Relaxed crystal structures

NaBC (P-6m2), relaxed in r2SCAN:
{"group": "P-6m2", "cell": {"a": 2.806, "c": 24.968}, "sites": [["Na", "2g", 0, 0, 0.0832], ["Na", "2g", 0, 0, 0.2498], ["Na", "2g", 0, 0, 0.4166], ["C", "1c", "1/3", "2/3", 0], ["B", "1e", "2/3", "1/3", 0], ["B", "2h", "1/3", "2/3", 0.1665], ["C", "2i", "2/3", "1/3", 0.1665], ["B", "2h", "1/3", "2/3", 0.3332], ["C", "2i", "2/3", "1/3", 0.3332], ["B", "1d", "1/3", "2/3", 0.5], ["C", "1f", "2/3", "1/3", 0.5]]}

NaBC (Cmce), relaxed in r2SCAN:
{"group": "Cmce", "cell": {"a": 8.271, "b": 5.454, "c": 5.458}, "sites": [["Na", "8d", 0.1892, 0, 0], ["B", "8f", 0, 0.3587, 0.8585], ["C", "8f", 0, 0.1564, 0.6558]]}
